Relaxed structures from a DFT study of an adlayer of atomic F on Co/Si-terminated CoSi2(110)

They can include metastable forms and reference structures, such as a clean host or a free molecule. Learned potentials proposed many of the starting structures, and made any amorphous part.

A slab (Co30FSi60), relaxed in rev-vdW-DF2 with the first 54 atoms held:
91
Lattice="11.3475 0 0 -3.7825 10.6985 0 0 0 22.5" pbc="T T F"
Co 0 0 6
Si 6.935 0.446 6
Si 9.456 1.337 6
Co 5.043 1.783 6
Si 0.63 2.229 6
Si 3.152 3.12 6
Co -1.261 3.566 6
Si 5.674 4.012 6
Si 8.195 4.904 6
Co 3.783 5.349 6
Si -0.63 5.795 6
Si 1.891 6.687 6
Co -2.522 7.132 6
Si 4.413 7.578 6
Si 6.935 8.47 6
Co 2.522 8.915 6
Si -1.891 9.361 6
Si 0.63 10.253 6
Si 1.261 0.446 7.891
Co 8.195 0.892 7.891
Si 3.783 1.337 7.891
Si 6.304 2.229 7.891
Co 1.891 2.675 7.891
Si 8.826 3.12 7.891
Si 0 4.012 7.891
Co 6.935 4.458 7.891
Si 2.522 4.904 7.891
Si 5.043 5.795 7.891
Co 0.63 6.241 7.891
Si 7.565 6.687 7.891
Si -1.261 7.578 7.891
Co 5.674 8.024 7.891
Si 1.261 8.47 7.891
Si 3.782 9.361 7.891
Co -0.63 9.807 7.891
Si 6.304 10.253 7.891
Co 0 0 9.783
Si 6.935 0.446 9.783
Si 9.456 1.337 9.783
Co 5.043 1.783 9.783
Si 0.63 2.229 9.783
Si 3.152 3.12 9.783
Co -1.261 3.566 9.783
Si 5.674 4.012 9.783
Si 8.195 4.904 9.783
Co 3.783 5.349 9.783
Si -0.63 5.795 9.783
Si 1.891 6.687 9.783
Co -2.522 7.132 9.783
Si 4.413 7.578 9.783
Si 6.935 8.47 9.783
Co 2.522 8.915 9.783
Si -1.891 9.361 9.783
Si 0.63 10.253 9.783
Co 8.184 0.899 11.615
Co 1.89 2.684 11.634
Co 6.93 4.45 11.618
Co 0.636 6.233 11.641
Co 5.677 8.018 11.632
Si 1.248 0.456 11.707
Si 3.777 1.355 11.687
Si 6.294 2.227 11.692
Si 8.833 3.125 11.697
Si -0.015 4.005 11.706
Si 2.539 4.909 11.706
Si 5.032 5.786 11.7
Si 7.551 6.676 11.663
Si -1.263 7.564 11.705
Si 1.275 8.451 11.688
Si 3.785 9.364 11.687
Si 6.284 10.246 11.663
Co -0.644 9.801 11.759
Si 0.796 10.308 13.417
Co 11.25 0.027 13.505
Si 0.625 2.227 13.529
Si 3.143 3.11 13.532
Si -0.645 5.792 13.521
Si 1.899 6.689 13.525
Co 8.769 7.051 13.506
Si 4.466 7.571 13.544
Si 6.986 0.472 13.578
Si 9.371 1.352 13.56
Co 5.056 1.815 13.555
Co 10.073 3.558 13.578
Si 5.713 4.044 13.55
Si 8.142 4.835 13.565
Co 3.791 5.346 13.582
Si 6.923 8.463 13.586
Co 2.568 8.906 13.554
Si -2.009 9.32 13.573
F -1.381 9.541 15.081

A slab (Co30FSi60), relaxed in rev-vdW-DF2 with the first 54 atoms held:
91
Lattice="11.3475 0 0 -3.7825 10.6985 0 0 0 22.5" pbc="T T F"
Co 0 0 6
Si 6.935 0.446 6
Si 9.456 1.337 6
Co 5.043 1.783 6
Si 0.63 2.229 6
Si 3.152 3.12 6
Co -1.261 3.566 6
Si 5.674 4.012 6
Si 8.195 4.904 6
Co 3.783 5.349 6
Si -0.63 5.795 6
Si 1.891 6.687 6
Co -2.522 7.132 6
Si 4.413 7.578 6
Si 6.935 8.47 6
Co 2.522 8.915 6
Si -1.891 9.361 6
Si 0.63 10.253 6
Si 1.261 0.446 7.891
Co 8.195 0.892 7.891
Si 3.783 1.337 7.891
Si 6.304 2.229 7.891
Co 1.891 2.675 7.891
Si 8.826 3.12 7.891
Si 0 4.012 7.891
Co 6.935 4.458 7.891
Si 2.522 4.904 7.891
Si 5.043 5.795 7.891
Co 0.63 6.241 7.891
Si 7.565 6.687 7.891
Si -1.261 7.578 7.891
Co 5.674 8.024 7.891
Si 1.261 8.47 7.891
Si 3.782 9.361 7.891
Co -0.63 9.807 7.891
Si 6.304 10.253 7.891
Co 0 0 9.783
Si 6.935 0.446 9.783
Si 9.456 1.337 9.783
Co 5.043 1.783 9.783
Si 0.63 2.229 9.783
Si 3.152 3.12 9.783
Co -1.261 3.566 9.783
Si 5.674 4.012 9.783
Si 8.195 4.904 9.783
Co 3.783 5.349 9.783
Si -0.63 5.795 9.783
Si 1.891 6.687 9.783
Co -2.522 7.132 9.783
Si 4.413 7.578 9.783
Si 6.935 8.47 9.783
Co 2.522 8.915 9.783
Si -1.891 9.361 9.783
Si 0.63 10.253 9.783
Co 8.207 0.884 11.614
Co 6.932 4.463 11.628
Co 0.623 6.247 11.645
Co 5.679 8.033 11.616
Co -0.63 9.798 11.64
Si 1.265 0.43 11.688
Si 3.795 1.328 11.707
Si 6.326 2.236 11.661
Si 8.823 3.118 11.686
Si -0.015 4.028 11.69
Si 2.525 4.917 11.705
Si 5.059 5.806 11.661
Si 7.575 6.695 11.699
Si -1.279 7.573 11.706
Si 1.275 8.476 11.705
Si 3.776 9.357 11.694
Si 6.314 10.254 11.691
Co 1.903 2.681 11.76
Si 0.463 2.174 13.419
Co 5.141 1.761 13.505
Si 8.133 4.907 13.549
Co 3.843 5.43 13.505
Si -0.647 5.789 13.521
Si 1.912 6.691 13.518
Si -1.893 9.367 13.528
Si 0.645 10.258 13.524
Si 7.017 0.432 13.558
Si 9.401 1.31 13.578
Si 3.271 3.163 13.578
Co 10.037 3.573 13.555
Si 5.69 4.02 13.586
Co 8.814 7.133 13.582
Si 4.468 7.645 13.563
Si 6.893 8.438 13.551
Co 2.538 8.923 13.577
Co 7.548 10.668 13.556
F 2.642 2.943 15.085

A slab (Co30F3Si60), relaxed in rev-vdW-DF2 with the first 54 atoms held:
93
Lattice="11.3475 0 0 -3.7825 10.6985 0 0 0 22.5" pbc="T T F"
Co 0 0 6
Si 6.935 0.446 6
Si 9.456 1.337 6
Co 5.043 1.783 6
Si 0.63 2.229 6
Si 3.152 3.12 6
Co -1.261 3.566 6
Si 5.674 4.012 6
Si 8.195 4.904 6
Co 3.783 5.349 6
Si -0.63 5.795 6
Si 1.891 6.687 6
Co -2.522 7.132 6
Si 4.413 7.578 6
Si 6.935 8.47 6
Co 2.522 8.915 6
Si -1.891 9.361 6
Si 0.63 10.253 6
Si 1.261 0.446 7.891
Co 8.195 0.892 7.891
Si 3.783 1.337 7.891
Si 6.304 2.229 7.891
Co 1.891 2.675 7.891
Si 8.826 3.12 7.891
Si 0 4.012 7.891
Co 6.935 4.458 7.891
Si 2.522 4.904 7.891
Si 5.043 5.795 7.891
Co 0.63 6.241 7.891
Si 7.565 6.687 7.891
Si -1.261 7.578 7.891
Co 5.674 8.024 7.891
Si 1.261 8.47 7.891
Si 3.782 9.361 7.891
Co -0.63 9.807 7.891
Si 6.304 10.253 7.891
Co 0 0 9.783
Si 6.935 0.446 9.783
Si 9.456 1.337 9.783
Co 5.043 1.783 9.783
Si 0.63 2.229 9.783
Si 3.152 3.12 9.783
Co -1.261 3.566 9.783
Si 5.674 4.012 9.783
Si 8.195 4.904 9.783
Co 3.783 5.349 9.783
Si -0.63 5.795 9.783
Si 1.891 6.687 9.783
Co -2.522 7.132 9.783
Si 4.413 7.578 9.783
Si 6.935 8.47 9.783
Co 2.522 8.915 9.783
Si -1.891 9.361 9.783
Si 0.63 10.253 9.783
Co 8.184 0.887 11.616
Si 8.768 3.098 11.609
Co 6.924 4.453 11.616
Si 7.508 6.665 11.609
Co 5.663 8.019 11.616
Si 6.247 10.231 11.609
Si 1.248 0.443 11.731
Si 3.783 1.332 11.682
Si 6.299 2.226 11.677
Co 1.875 2.667 11.74
Si -0.013 4.009 11.731
Si 2.522 4.898 11.682
Si 5.038 5.793 11.677
Co 0.614 6.234 11.74
Si -1.274 7.575 11.731
Si 1.261 8.464 11.682
Si 3.777 9.359 11.677
Co -0.646 9.8 11.739
Si 3.3 3.167 13.424
Co 9.9 3.501 13.44
Si 2.039 6.733 13.424
Co 8.639 7.068 13.44
Si 0.778 10.299 13.424
Co 7.379 10.634 13.44
Co 5.096 1.797 13.547
Si 0.446 2.164 13.507
Co 3.835 5.363 13.547
Si -0.815 5.73 13.507
Co 2.574 8.929 13.547
Si -2.075 9.297 13.507
Si 7.002 0.463 13.564
Si 5.741 4.029 13.564
Si 4.48 7.595 13.564
Si 9.35 1.302 13.659
Si 8.088 4.868 13.659
Si 6.828 8.435 13.659
F 1.085 2.398 15.005
F -0.176 5.963 15.004
F -1.436 9.528 15.004

A slab (Co30F3Si60), relaxed in rev-vdW-DF2 with the first 54 atoms held:
93
Lattice="11.3475 0 0 -3.7825 10.6985 0 0 0 22.5" pbc="T T F"
Co 0 0 6
Si 6.935 0.446 6
Si 9.456 1.337 6
Co 5.043 1.783 6
Si 0.63 2.229 6
Si 3.152 3.12 6
Co -1.261 3.566 6
Si 5.674 4.012 6
Si 8.195 4.904 6
Co 3.783 5.349 6
Si -0.63 5.795 6
Si 1.891 6.687 6
Co -2.522 7.132 6
Si 4.413 7.578 6
Si 6.935 8.47 6
Co 2.522 8.915 6
Si -1.891 9.361 6
Si 0.63 10.253 6
Si 1.261 0.446 7.891
Co 8.195 0.892 7.891
Si 3.783 1.337 7.891
Si 6.304 2.229 7.891
Co 1.891 2.675 7.891
Si 8.826 3.12 7.891
Si 0 4.012 7.891
Co 6.935 4.458 7.891
Si 2.522 4.904 7.891
Si 5.043 5.795 7.891
Co 0.63 6.241 7.891
Si 7.565 6.687 7.891
Si -1.261 7.578 7.891
Co 5.674 8.024 7.891
Si 1.261 8.47 7.891
Si 3.782 9.361 7.891
Co -0.63 9.807 7.891
Si 6.304 10.253 7.891
Co 0 0 9.783
Si 6.935 0.446 9.783
Si 9.456 1.337 9.783
Co 5.043 1.783 9.783
Si 0.63 2.229 9.783
Si 3.152 3.12 9.783
Co -1.261 3.566 9.783
Si 5.674 4.012 9.783
Si 8.195 4.904 9.783
Co 3.783 5.349 9.783
Si -0.63 5.795 9.783
Si 1.891 6.687 9.783
Co -2.522 7.132 9.783
Si 4.413 7.578 9.783
Si 6.935 8.47 9.783
Co 2.522 8.915 9.783
Si -1.891 9.361 9.783
Si 0.63 10.253 9.783
Co 8.198 0.914 11.617
Co 6.901 4.446 11.584
Co 0.668 6.248 11.584
Si 6.245 10.261 11.596
Si 1.242 0.432 11.724
Si 3.765 1.324 11.667
Si 6.292 2.22 11.685
Si 8.791 3.137 11.668
Si -0.014 4.053 11.704
Si 2.515 4.894 11.67
Si 5.04 5.791 11.674
Si 7.553 6.633 11.669
Si -1.222 7.537 11.684
Si 1.273 8.466 11.686
Si 3.779 9.392 11.675
Co 1.84 2.652 11.755
Co 5.717 8.043 11.784
Co -0.682 9.778 11.755
Si 3.266 3.122 13.434
Si 4.288 7.542 13.431
Si 0.74 10.307 13.411
Co 7.396 10.642 13.411
Co 5.073 1.775 13.545
Si 0.394 2.239 13.537
Co 9.93 3.805 13.512
Co 3.76 5.343 13.518
Co 8.927 6.787 13.464
Si 7.019 0.466 13.558
Si 9.383 1.486 13.612
Si 5.656 4.025 13.552
Si -0.361 5.833 13.642
Si 1.88 6.698 13.567
Co 2.537 8.947 13.55
Si -2.021 9.182 13.552
Si 7.885 4.786 13.684
Si 7.095 8.262 13.654
F 1.031 2.349 15.048
F -1.433 9.479 15.056
F 6.51 8.061 15.176

A slab (Co30F3Si60), relaxed in rev-vdW-DF2 with the first 54 atoms held:
93
Lattice="11.3475 0 0 -3.7825 10.6985 0 0 0 22.5" pbc="T T F"
Co 0 0 6
Si 6.935 0.446 6
Si 9.456 1.337 6
Co 5.043 1.783 6
Si 0.63 2.229 6
Si 3.152 3.12 6
Co -1.261 3.566 6
Si 5.674 4.012 6
Si 8.195 4.904 6
Co 3.783 5.349 6
Si -0.63 5.795 6
Si 1.891 6.687 6
Co -2.522 7.132 6
Si 4.413 7.578 6
Si 6.935 8.47 6
Co 2.522 8.915 6
Si -1.891 9.361 6
Si 0.63 10.253 6
Si 1.261 0.446 7.891
Co 8.195 0.892 7.891
Si 3.783 1.337 7.891
Si 6.304 2.229 7.891
Co 1.891 2.675 7.891
Si 8.826 3.12 7.891
Si 0 4.012 7.891
Co 6.935 4.458 7.891
Si 2.522 4.904 7.891
Si 5.043 5.795 7.891
Co 0.63 6.241 7.891
Si 7.565 6.687 7.891
Si -1.261 7.578 7.891
Co 5.674 8.024 7.891
Si 1.261 8.47 7.891
Si 3.782 9.361 7.891
Co -0.63 9.807 7.891
Si 6.304 10.253 7.891
Co 0 0 9.783
Si 6.935 0.446 9.783
Si 9.456 1.337 9.783
Co 5.043 1.783 9.783
Si 0.63 2.229 9.783
Si 3.152 3.12 9.783
Co -1.261 3.566 9.783
Si 5.674 4.012 9.783
Si 8.195 4.904 9.783
Co 3.783 5.349 9.783
Si -0.63 5.795 9.783
Si 1.891 6.687 9.783
Co -2.522 7.132 9.783
Si 4.413 7.578 9.783
Si 6.935 8.47 9.783
Co 2.522 8.915 9.783
Si -1.891 9.361 9.783
Si 0.63 10.253 9.783
Co 8.195 0.897 11.616
Si 8.803 3.109 11.647
Co 6.93 4.449 11.602
Si 5.06 5.804 11.647
Si 7.534 6.677 11.641
Co 5.667 8.021 11.627
Si 3.801 9.368 11.644
Si 6.258 10.234 11.608
Si 1.244 0.439 11.736
Si 3.784 1.333 11.684
Si 6.308 2.227 11.673
Co 1.875 2.665 11.74
Si -0.003 4.013 11.703
Si 2.525 4.907 11.704
Co 0.648 6.25 11.739
Si -1.272 7.579 11.704
Si 1.273 8.468 11.706
Co -0.647 9.8 11.743
Si 3.321 3.176 13.412
Si -0.815 5.735 13.404
Si 0.804 10.307 13.408
Co 7.374 10.632 13.445
Co 5.105 1.801 13.546
Si 0.483 2.17 13.536
Co 9.972 3.555 13.493
Co 3.895 5.36 13.494
Co 8.712 7.065 13.492
Co 2.633 8.982 13.497
Si -2.048 9.31 13.532
Si 7.019 0.498 13.582
Si 9.376 1.357 13.619
Si 5.761 4.013 13.57
Si 8.098 4.865 13.585
Si 2.011 6.732 13.558
Si 4.459 7.588 13.596
Si 6.869 8.408 13.623
F 1.163 2.305 15.028
F 1.349 6.517 15.05
F -1.435 9.632 15.024

A slab (Co30F3Si60), relaxed in rev-vdW-DF2 with the first 54 atoms held:
93
Lattice="11.3475 0 0 -3.7825 10.6985 0 0 0 22.5" pbc="T T F"
Co 0 0 6
Si 6.935 0.446 6
Si 9.456 1.337 6
Co 5.043 1.783 6
Si 0.63 2.229 6
Si 3.152 3.12 6
Co -1.261 3.566 6
Si 5.674 4.012 6
Si 8.195 4.904 6
Co 3.783 5.349 6
Si -0.63 5.795 6
Si 1.891 6.687 6
Co -2.522 7.132 6
Si 4.413 7.578 6
Si 6.935 8.47 6
Co 2.522 8.915 6
Si -1.891 9.361 6
Si 0.63 10.253 6
Si 1.261 0.446 7.891
Co 8.195 0.892 7.891
Si 3.783 1.337 7.891
Si 6.304 2.229 7.891
Co 1.891 2.675 7.891
Si 8.826 3.12 7.891
Si 0 4.012 7.891
Co 6.935 4.458 7.891
Si 2.522 4.904 7.891
Si 5.043 5.795 7.891
Co 0.63 6.241 7.891
Si 7.565 6.687 7.891
Si -1.261 7.578 7.891
Co 5.674 8.024 7.891
Si 1.261 8.47 7.891
Si 3.782 9.361 7.891
Co -0.63 9.807 7.891
Si 6.304 10.253 7.891
Co 0 0 9.783
Si 6.935 0.446 9.783
Si 9.456 1.337 9.783
Co 5.043 1.783 9.783
Si 0.63 2.229 9.783
Si 3.152 3.12 9.783
Co -1.261 3.566 9.783
Si 5.674 4.012 9.783
Si 8.195 4.904 9.783
Co 3.783 5.349 9.783
Si -0.63 5.795 9.783
Si 1.891 6.687 9.783
Co -2.522 7.132 9.783
Si 4.413 7.578 9.783
Si 6.935 8.47 9.783
Co 2.522 8.915 9.783
Si -1.891 9.361 9.783
Si 0.63 10.253 9.783
Co 8.159 0.883 11.591
Co 1.906 2.682 11.581
Co 6.969 4.452 11.611
Si 7.531 6.658 11.603
Si 1.226 8.446 11.649
Si 6.253 10.277 11.645
Si 1.248 0.488 11.695
Si 3.782 1.366 11.68
Si 6.292 2.242 11.691
Si 8.816 3.09 11.665
Si 0.004 3.964 11.709
Si 2.523 4.89 11.668
Si 5.067 5.766 11.682
Si -1.272 7.577 11.72
Si 3.776 9.358 11.685
Co -0.66 9.815 11.745
Co 0.594 6.211 11.766
Co 5.675 8.017 11.766
Co 8.666 7.081 13.439
Si 0.739 10.353 13.435
Co 11.193 0.227 13.497
Co 10.086 3.292 13.521
Co 3.824 5.225 13.505
Si -0.801 5.646 13.536
Si 2.05 6.685 13.458
Si 7.01 8.681 13.49
Co 2.475 8.916 13.483
Si -2.036 9.391 13.53
Si 6.894 0.457 13.556
Co 5.027 1.87 13.55
Si 0.806 2.308 13.61
Si 3.067 3.06 13.575
Si 5.827 4.061 13.575
Si 8.227 4.764 13.613
Si 4.371 7.505 13.587
Si 9.145 1.213 13.665
F -0.236 5.922 15.052
F 4.916 7.761 15.119
F -1.448 9.528 15.055

A slab (Co30F6Si60), relaxed in rev-vdW-DF2 with the first 54 atoms held:
96
Lattice="11.3475 0 0 -3.7825 10.6985 0 0 0 22.5" pbc="T T F"
Co 0 0 6
Si 6.935 0.446 6
Si 9.456 1.337 6
Co 5.043 1.783 6
Si 0.63 2.229 6
Si 3.152 3.12 6
Co -1.261 3.566 6
Si 5.674 4.012 6
Si 8.195 4.904 6
Co 3.783 5.349 6
Si -0.63 5.795 6
Si 1.891 6.687 6
Co -2.522 7.132 6
Si 4.413 7.578 6
Si 6.935 8.47 6
Co 2.522 8.915 6
Si -1.891 9.361 6
Si 0.63 10.253 6
Si 1.261 0.446 7.891
Co 8.195 0.892 7.891
Si 3.783 1.337 7.891
Si 6.304 2.229 7.891
Co 1.891 2.675 7.891
Si 8.826 3.12 7.891
Si 0 4.012 7.891
Co 6.935 4.458 7.891
Si 2.522 4.904 7.891
Si 5.043 5.795 7.891
Co 0.63 6.241 7.891
Si 7.565 6.687 7.891
Si -1.261 7.578 7.891
Co 5.674 8.024 7.891
Si 1.261 8.47 7.891
Si 3.782 9.361 7.891
Co -0.63 9.807 7.891
Si 6.304 10.253 7.891
Co 0 0 9.783
Si 6.935 0.446 9.783
Si 9.456 1.337 9.783
Co 5.043 1.783 9.783
Si 0.63 2.229 9.783
Si 3.152 3.12 9.783
Co -1.261 3.566 9.783
Si 5.674 4.012 9.783
Si 8.195 4.904 9.783
Co 3.783 5.349 9.783
Si -0.63 5.795 9.783
Si 1.891 6.687 9.783
Co -2.522 7.132 9.783
Si 4.413 7.578 9.783
Si 6.935 8.47 9.783
Co 2.522 8.915 9.783
Si -1.891 9.361 9.783
Si 0.63 10.253 9.783
Si 3.753 1.322 11.623
Si 8.795 3.105 11.621
Si 2.492 4.888 11.623
Si 7.534 6.671 11.621
Si 1.231 8.454 11.623
Si 6.274 10.237 11.621
Si 1.262 0.445 11.685
Co 8.187 0.886 11.711
Si 6.304 2.228 11.683
Co 1.884 2.669 11.713
Si 0.001 4.011 11.685
Co 6.926 4.452 11.711
Si 5.043 5.795 11.683
Co 0.623 6.235 11.713
Si -1.26 7.578 11.685
Co 5.665 8.019 11.711
Si 3.782 9.361 11.683
Co -0.638 9.801 11.713
Co 4.963 1.754 13.449
Co 10.006 3.537 13.449
Co 3.703 5.32 13.449
Co 8.745 7.103 13.449
Co 2.442 8.886 13.449
Co 7.484 10.669 13.449
Si 6.854 0.414 13.508
Si 9.54 1.367 13.474
Si 0.55 2.197 13.508
Si 3.235 3.15 13.474
Si 5.593 3.98 13.508
Si 8.28 4.933 13.474
Si -0.711 5.763 13.508
Si 1.975 6.717 13.474
Si 4.332 7.547 13.508
Si 7.019 8.499 13.474
Si -1.972 9.33 13.508
Si 0.714 10.282 13.474
F 7.47 0.639 15.023
F 1.166 2.421 15.024
F 6.209 4.203 15.023
F -0.095 5.987 15.024
F 4.949 7.768 15.023
F -1.356 9.553 15.024

A slab (Co30F6Si60), relaxed in rev-vdW-DF2 with the first 54 atoms held:
96
Lattice="11.3475 0 0 -3.7825 10.6985 0 0 0 22.5" pbc="T T F"
Co 0 0 6
Si 6.935 0.446 6
Si 9.456 1.337 6
Co 5.043 1.783 6
Si 0.63 2.229 6
Si 3.152 3.12 6
Co -1.261 3.566 6
Si 5.674 4.012 6
Si 8.195 4.904 6
Co 3.783 5.349 6
Si -0.63 5.795 6
Si 1.891 6.687 6
Co -2.522 7.132 6
Si 4.413 7.578 6
Si 6.935 8.47 6
Co 2.522 8.915 6
Si -1.891 9.361 6
Si 0.63 10.253 6
Si 1.261 0.446 7.891
Co 8.195 0.892 7.891
Si 3.783 1.337 7.891
Si 6.304 2.229 7.891
Co 1.891 2.675 7.891
Si 8.826 3.12 7.891
Si 0 4.012 7.891
Co 6.935 4.458 7.891
Si 2.522 4.904 7.891
Si 5.043 5.795 7.891
Co 0.63 6.241 7.891
Si 7.565 6.687 7.891
Si -1.261 7.578 7.891
Co 5.674 8.024 7.891
Si 1.261 8.47 7.891
Si 3.782 9.361 7.891
Co -0.63 9.807 7.891
Si 6.304 10.253 7.891
Co 0 0 9.783
Si 6.935 0.446 9.783
Si 9.456 1.337 9.783
Co 5.043 1.783 9.783
Si 0.63 2.229 9.783
Si 3.152 3.12 9.783
Co -1.261 3.566 9.783
Si 5.674 4.012 9.783
Si 8.195 4.904 9.783
Co 3.783 5.349 9.783
Si -0.63 5.795 9.783
Si 1.891 6.687 9.783
Co -2.522 7.132 9.783
Si 4.413 7.578 9.783
Si 6.935 8.47 9.783
Co 2.522 8.915 9.783
Si -1.891 9.361 9.783
Si 0.63 10.253 9.783
Si 8.777 3.026 11.539
Si -1.165 7.599 11.511
Si 6.219 10.195 11.51
Co 8.195 0.849 11.642
Si 6.325 2.226 11.649
Si 5.114 5.772 11.642
Si 3.779 9.341 11.637
Si 1.165 0.505 11.729
Si 3.708 1.321 11.66
Co 1.782 2.697 11.737
Si -0.06 4.094 11.693
Si 2.513 4.894 11.675
Co 0.676 6.28 11.714
Si 7.594 6.774 11.705
Co 5.689 8.007 11.745
Si 1.255 8.534 11.72
Co 7.116 4.525 11.899
Co -0.79 9.784 11.963
Co 10.912 0.187 13.335
Co -2.338 7.539 13.348
Si 3.252 3.124 13.408
Co 9.705 3.781 13.353
Si -0.805 5.872 13.387
Co 5.06 1.772 13.459
Si 0.252 2.39 13.525
Si 5.623 3.942 13.469
Co 3.852 5.308 13.457
Si 1.981 6.699 13.539
Si 4.333 7.487 13.479
Co 2.644 8.939 13.469
Si 6.942 0.48 13.58
Si 6.969 8.592 13.614
Si 0.714 10.274 13.586
Si 9.185 1.613 13.741
Si 8.19 5.439 13.778
Si -2.25 9.786 13.772
F 0.907 2.72 14.986
F 1.371 6.492 15.047
F 6.316 8.273 15.091
F 0.642 9.581 15.071
F 7.477 5.43 15.238
F -1.859 10.412 15.215

A slab (Co30F6Si60), relaxed in rev-vdW-DF2 with the first 54 atoms held:
96
Lattice="11.3475 0 0 -3.7825 10.6985 0 0 0 22.5" pbc="T T F"
Co 0 0 6
Si 6.935 0.446 6
Si 9.456 1.337 6
Co 5.043 1.783 6
Si 0.63 2.229 6
Si 3.152 3.12 6
Co -1.261 3.566 6
Si 5.674 4.012 6
Si 8.195 4.904 6
Co 3.783 5.349 6
Si -0.63 5.795 6
Si 1.891 6.687 6
Co -2.522 7.132 6
Si 4.413 7.578 6
Si 6.935 8.47 6
Co 2.522 8.915 6
Si -1.891 9.361 6
Si 0.63 10.253 6
Si 1.261 0.446 7.891
Co 8.195 0.892 7.891
Si 3.783 1.337 7.891
Si 6.304 2.229 7.891
Co 1.891 2.675 7.891
Si 8.826 3.12 7.891
Si 0 4.012 7.891
Co 6.935 4.458 7.891
Si 2.522 4.904 7.891
Si 5.043 5.795 7.891
Co 0.63 6.241 7.891
Si 7.565 6.687 7.891
Si -1.261 7.578 7.891
Co 5.674 8.024 7.891
Si 1.261 8.47 7.891
Si 3.782 9.361 7.891
Co -0.63 9.807 7.891
Si 6.304 10.253 7.891
Co 0 0 9.783
Si 6.935 0.446 9.783
Si 9.456 1.337 9.783
Co 5.043 1.783 9.783
Si 0.63 2.229 9.783
Si 3.152 3.12 9.783
Co -1.261 3.566 9.783
Si 5.674 4.012 9.783
Si 8.195 4.904 9.783
Co 3.783 5.349 9.783
Si -0.63 5.795 9.783
Si 1.891 6.687 9.783
Co -2.522 7.132 9.783
Si 4.413 7.578 9.783
Si 6.935 8.47 9.783
Co 2.522 8.915 9.783
Si -1.891 9.361 9.783
Si 0.63 10.253 9.783
Si 3.754 1.322 11.619
Si 8.783 3.102 11.622
Si 2.506 4.895 11.637
Si 7.53 6.659 11.622
Si 1.241 8.46 11.638
Si 6.273 10.249 11.634
Si 1.28 0.453 11.662
Co 8.174 0.884 11.714
Si 6.29 2.221 11.698
Co 1.89 2.678 11.718
Si 0.004 4.008 11.691
Co 6.911 4.444 11.715
Si 5.046 5.805 11.662
Co 0.611 6.228 11.701
Si -1.246 7.591 11.669
Co 5.717 8.039 11.734
Si 3.791 9.357 11.664
Co -0.641 9.801 11.721
Co 11.31 0.001 13.409
Co 9.997 3.537 13.444
Si 1.96 6.708 13.431
Co 8.764 7.11 13.398
Si 4.312 7.54 13.419
Si 6.864 0.416 13.53
Si 9.555 1.362 13.459
Co 4.934 1.739 13.455
Si 0.552 2.218 13.526
Si 3.239 3.19 13.47
Si 5.604 3.982 13.535
Si 8.28 4.944 13.466
Co 3.743 5.361 13.48
Si -0.717 5.757 13.514
Co 2.495 8.877 13.479
Si -1.994 9.324 13.546
Si 0.737 10.248 13.472
Si 6.961 8.498 13.672
F 7.436 0.757 15.038
F 1.152 2.464 15.042
F 6.26 4.066 15.045
F -0.114 6.003 15.029
F -1.309 9.526 15.037
F 6.305 8.284 15.167

A slab (Co30F6Si60), relaxed in rev-vdW-DF2 with the first 54 atoms held:
96
Lattice="11.3475 0 0 -3.7825 10.6985 0 0 0 22.5" pbc="T T F"
Co 0 0 6
Si 6.935 0.446 6
Si 9.456 1.337 6
Co 5.043 1.783 6
Si 0.63 2.229 6
Si 3.152 3.12 6
Co -1.261 3.566 6
Si 5.674 4.012 6
Si 8.195 4.904 6
Co 3.783 5.349 6
Si -0.63 5.795 6
Si 1.891 6.687 6
Co -2.522 7.132 6
Si 4.413 7.578 6
Si 6.935 8.47 6
Co 2.522 8.915 6
Si -1.891 9.361 6
Si 0.63 10.253 6
Si 1.261 0.446 7.891
Co 8.195 0.892 7.891
Si 3.783 1.337 7.891
Si 6.304 2.229 7.891
Co 1.891 2.675 7.891
Si 8.826 3.12 7.891
Si 0 4.012 7.891
Co 6.935 4.458 7.891
Si 2.522 4.904 7.891
Si 5.043 5.795 7.891
Co 0.63 6.241 7.891
Si 7.565 6.687 7.891
Si -1.261 7.578 7.891
Co 5.674 8.024 7.891
Si 1.261 8.47 7.891
Si 3.782 9.361 7.891
Co -0.63 9.807 7.891
Si 6.304 10.253 7.891
Co 0 0 9.783
Si 6.935 0.446 9.783
Si 9.456 1.337 9.783
Co 5.043 1.783 9.783
Si 0.63 2.229 9.783
Si 3.152 3.12 9.783
Co -1.261 3.566 9.783
Si 5.674 4.012 9.783
Si 8.195 4.904 9.783
Co 3.783 5.349 9.783
Si -0.63 5.795 9.783
Si 1.891 6.687 9.783
Co -2.522 7.132 9.783
Si 4.413 7.578 9.783
Si 6.935 8.47 9.783
Co 2.522 8.915 9.783
Si -1.891 9.361 9.783
Si 0.63 10.253 9.783
Co 8.222 0.891 11.6
Si 6.362 2.215 11.612
Si 2.47 4.895 11.591
Si 7.525 6.67 11.618
Si 6.274 10.238 11.625
Si 1.274 0.44 11.672
Si 3.785 1.351 11.684
Si 8.814 3.117 11.659
Si -0.024 3.999 11.702
Co 6.899 4.445 11.733
Si 5.032 5.784 11.69
Co 0.615 6.237 11.717
Si -1.26 7.591 11.69
Co 5.657 8.005 11.729
Si 1.264 8.451 11.653
Si 3.795 9.385 11.66
Co -0.635 9.806 11.701
Co 1.905 2.686 11.819
Co 5.219 1.718 13.423
Co 3.652 5.265 13.405
Co 8.725 7.133 13.441
Si 0.801 10.278 13.357
Co 11.245 0.029 13.451
Si 0.5 2.176 13.493
Co 9.967 3.579 13.509
Si 8.255 4.95 13.461
Si -0.733 5.805 13.503
Si 1.992 6.766 13.461
Si 4.361 7.487 13.549
Si 7.01 8.548 13.473
Co 2.558 8.931 13.494
Si -1.987 9.374 13.51
Si 7.072 0.401 13.605
Si 9.383 1.342 13.577
Si 3.298 3.002 13.643
Si 5.584 3.979 13.576
F 0.377 3.029 14.92
F -0.171 6.095 15.021
F -1.347 9.622 15.004
F 2.914 2.452 15.136
F 6.139 4.388 15.073
F 5.025 7.484 15.054
